Relaxed structures: SrTiO3/K0.5Ag0.5NbO3 on NdGaO3(001)

Each layer is strained to the substrate's lattice, and an alloy is one ordered cell. In a superlattice, the layers' middles were held while the interfaces relaxed.

Bulk SrTiO3, strained in its (001) plane, started from a⁻a⁻c⁺ tilts (SrTiO3), relaxed in r2SCAN:
{"group": "Pnma", "cell": {"a": 5.47, "b": 7.857, "c": 5.47}, "sites": [["O", "4c", 0.0002, 0.25, 0.0212], ["O", "8d", 0.2477, 0.0108, 0.7477], ["Sr", "4c", 0.0005, 0.75, 0.4991], ["Ti", "4a", 0, 0, 0]]}

Bulk K0.5Ag0.5NbO3, strained in its (001) plane, started from a⁻a⁻c⁻ tilts (K0.5Ag0.5NbO3), relaxed in r2SCAN:
{"group": "P4_2/mcm", "cell": {"a": 5.47, "c": 8.066}, "sites": [["Ag", "2b", 0, 0, 0.25], ["K", "2d", 0.5, 0.5, 0.25], ["Nb", "4f", 0, 0.5, 0], ["O", "4e", 0, 0.5, 0.25], ["O", "4i", 0.2871, 0.2871, 0], ["O", "4j", 0.2118, 0.2118, 0.5]]}

A superlattice of the two layers (6 Ag, 5 K, 11 Nb, 72 O, 13 Sr and 13 Ti atoms), relaxed in r2SCAN:
120
Lattice="5.47 0 0 0 5.47 0 0 -0.0004 47.7034" pbc="T T T"
Ti 2.732 2.719 0.041
O 4.248 3.937 0.099
Nb 0.013 5.468 0.083
Ag 0.05 2.737 1.944
O 0.093 0.166 2.013
O 2.575 2.641 2.007
K 2.784 5.423 1.951
O 4.284 3.92 3.789
O 3.882 1.147 4.001
Nb 2.808 2.724 3.967
O 1.539 4.29 4.003
Nb 0.061 0.013 4.074
O 1.147 1.577 4.237
K 2.706 0.034 6.029
O 2.913 2.834 6.029
Ag 5.442 2.76 6.029
O 5.362 5.284 6.028
O 1.184 1.551 7.806
Nb 0 0 8.038
O 3.918 1.183 8.038
Nb 2.735 2.735 8.038
O 1.552 4.287 8.038
O 4.286 3.919 8.269
O 0.107 0.184 10.047
O 2.551 2.628 10.047
Ag 0.028 2.707 10.047
K 2.775 5.43 10.047
O 4.286 3.919 11.825
Nb 0 0 12.056
O 3.918 1.183 12.056
Nb 2.735 2.735 12.056
O 1.552 4.287 12.056
O 1.184 1.551 12.288
K 2.695 0.04 14.066
O 2.919 2.842 14.066
Ag 5.442 2.763 14.066
O 5.363 5.286 14.066
O 1.168 1.575 15.836
O 3.932 1.213 16.081
Nb 2.715 2.683 16.074
O 1.57 4.318 16.081
Nb 0.003 5.409 16.086
O 4.272 3.943 16.307
O 0.107 0.193 18.09
O 2.542 2.628 18.088
Ag 0.047 2.689 18.079
K 2.782 5.426 18.083
O 4.368 3.836 19.836
Nb 0.002 0.045 20.116
Nb 2.775 2.78 20.105
O 3.843 1.075 20.165
O 1.634 4.33 20.164
O 1.19 1.541 20.347
O 2.916 2.85 22.065
O 5.355 5.292 22.067
Sr 2.702 0.043 22.238
Ag 0.007 2.759 22.27
O 1.302 1.439 23.947
O 4.016 1.3 24.119
Ti 2.738 2.75 24.092
O 1.442 4.196 24.118
Ti 5.455 5.466 24.094
O 4.124 4.086 24.24
O 0.069 0.074 26.041
O 2.663 2.67 26.041
Sr 5.467 2.738 26.016
Sr 2.731 0.005 26.055
Ti 0.005 0.008 28.014
O 4.22 1.485 28.007
Ti 2.729 2.732 28.014
O 1.251 3.986 28.007
O 3.991 4.215 27.954
O 1.488 1.247 28.075
Sr 0.001 2.735 29.976
O 2.752 2.757 29.978
Sr 2.742 5.464 29.982
O 5.449 5.453 29.978
Ti 0 0 31.949
O 3.975 1.24 31.95
O 1.24 1.495 31.949
Ti 2.735 2.735 31.949
O 4.23 3.975 31.95
O 1.495 4.23 31.949
O 0 0 33.919
Sr 2.735 0 33.919
Sr 0 2.735 33.919
O 2.735 2.735 33.919
Ti 0 0 35.888
O 1.495 1.24 35.888
O 4.23 1.495 35.888
Ti 2.735 2.735 35.888
O 1.24 3.975 35.888
O 3.975 4.23 35.888
O 0 0 37.857
Sr 2.735 0 37.857
Sr 0 2.735 37.857
O 2.735 2.735 37.857
Ti 0.002 0.003 39.819
O 3.978 1.241 39.823
O 1.239 1.495 39.8
Ti 2.731 2.732 39.834
O 4.227 3.98 39.846
O 1.493 4.229 39.823
O 0.036 0.03 41.789
Sr 2.733 0.002 41.785
Sr 0 2.735 41.79
O 2.705 2.699 41.787
O 3.997 4.209 43.677
Ti 0 5.462 43.743
O 1.468 1.265 43.827
O 4.209 1.469 43.753
Ti 2.745 2.737 43.778
O 1.264 3.997 43.752
Sr 0.003 2.731 45.702
O 2.819 2.806 45.721
O 5.401 5.385 45.718
Sr 2.739 5.465 45.683
O 1.317 1.44 47.504
O 4.002 1.249 47.599
O 1.507 4.187 47.603
